Relaxed point defects in ZnAgInTe3 (C222)

Each is one defect in a periodic cell, named by the atoms that it adds and removes. Nearby atoms may have rearranged, and its site needn't be the most stable one. Unless it was free, the lattice is the bulk crystal's, which may come from another functional.

Zn in place of one In atom (Ag20In19Te60Zn21, charge -1), relaxed in r2SCAN+rVV10:
120
Lattice="-3.1477 -9.4849 -12.6862 -3.1477 9.4849 -12.6862 12.5909 0 -12.6862" pbc="T T T"
Te 4.777 1.532 -33.342
Zn 6.258 0.045 -31.757
Te 7.868 -4.747 -30.167
Te 4.694 -1.429 -30.17
Te 7.905 1.444 -30.178
Te 1.611 1.462 -30.183
In 6.298 3.087 -28.562
In 6.284 -3.088 -28.548
Zn -3.148 0 -28.537
Zn 3.138 0.012 -28.544
Te 4.727 -4.744 -26.904
Te 7.905 -1.467 -26.917
Te 1.594 -1.444 -26.914
Te -1.617 1.461 -26.908
Te 4.696 1.452 -26.92
Te 7.864 4.744 -26.924
Ag 3.15 -3.105 -25.368
Zn -0.013 0.008 -25.364
Zn 6.3 -0.014 -25.381
Ag 3.147 3.101 -25.368
Ag 9.438 3.095 -25.383
Ag 6.3 6.379 -25.368
Ag 6.335 -6.345 -25.345
Ag 9.391 -3.146 -25.317
Zn -6.267 0.047 -25.316
Te 1.572 -4.743 -23.831
Te 4.721 -1.47 -23.818
Te -1.62 -1.428 -23.816
Te 1.608 1.445 -23.818
Te 7.9 1.443 -23.827
Te 4.721 4.744 -23.824
Te 7.841 8.038 -23.826
Te 7.959 -4.845 -23.741
Te -4.78 1.534 -23.743
Zn 6.353 -9.428 -22.171
In 3.161 -6.394 -22.201
Zn 9.439 -6.411 -22.196
In 6.353 -3.158 -22.24
In -0.011 -3.086 -22.212
Zn 3.162 -0.019 -22.21
Zn 9.434 -0.023 -22.194
Zn -3.207 0.057 -22.227
In -0.013 3.09 -22.203
In 6.296 3.082 -22.201
In 3.157 6.403 -22.186
In 9.446 6.403 -22.2
Te -1.58 -4.742 -20.574
Te 4.724 -4.739 -20.572
Te 1.603 -1.457 -20.581
Te 7.888 -1.468 -20.572
Te -4.697 -1.445 -20.57
Te 4.691 1.441 -20.574
Te -1.609 1.452 -20.571
Te 1.573 4.742 -20.572
Te 7.869 4.741 -20.572
Te 4.764 8.059 -20.582
Ag 6.33 -6.411 -19.072
Ag 9.491 -3.147 -19.073
Ag -3.187 3.134 -19.066
Zn 3.148 -9.483 -19.03
Ag 0.001 -6.384 -19.034
Ag -3.156 -3.107 -19.026
Ag 3.15 -3.114 -19.033
Zn 0.003 0.001 -19.042
Zn 6.294 -0.018 -19.026
Ag 3.152 3.098 -19.027
Ag 9.444 3.094 -19.028
Ag -0.008 6.373 -19.027
Ag 6.297 6.388 -19.028
Te 1.574 -4.743 -17.487
Te 7.876 -4.739 -17.507
Te 4.691 -1.457 -17.474
Te 10.994 -1.46 -17.498
Te -1.594 -1.45 -17.488
Te 1.604 1.446 -17.482
Te 7.898 1.441 -17.48
Te -1.592 4.739 -17.494
Te 4.729 4.743 -17.486
Te 1.546 8.035 -17.483
In 3.145 -6.406 -15.858
In -0.015 -3.109 -15.854
In 6.305 -3.106 -15.858
Zn -3.156 -0.006 -15.864
Zn 3.139 -0.01 -15.851
Zn 9.465 -0.001 -15.861
In -0.011 3.091 -15.867
In 6.303 3.09 -15.851
In -3.141 6.404 -15.852
In 3.15 6.393 -15.856
In -3.151 -6.399 -15.839
Te -1.585 -4.74 -14.205
Te 4.717 -4.745 -14.227
Te 1.591 -1.457 -14.23
Te 7.901 -1.449 -14.239
Te -1.603 1.441 -14.236
Te 4.691 1.444 -14.235
Te 10.982 1.445 -14.221
Te 1.567 4.741 -14.233
Te -1.556 8.053 -14.219
Ag 3.147 -3.112 -12.681
Zn -0.012 -0.014 -12.672
Zn 6.311 0.008 -12.684
Ag 3.146 3.099 -12.691
Ag 0.003 6.386 -12.686
Ag -0.034 -6.411 -12.641
Te 1.571 -4.737 -11.144
Te -1.605 -1.466 -11.133
Te 4.704 -1.45 -11.144
Te 1.604 1.446 -11.142
Te 7.912 1.457 -11.146
Te -1.575 4.741 -11.148
In -0.061 -3.158 -9.475
Zn 3.142 -0.014 -9.517
In -0.006 3.083 -9.516
Te -1.667 -4.843 -7.972
Te 1.588 -1.474 -7.909
Te -1.603 1.439 -7.89
Te 4.688 1.447 -7.901
Zn 0.017 -0.012 -6.351
Te 1.603 1.452 -4.793
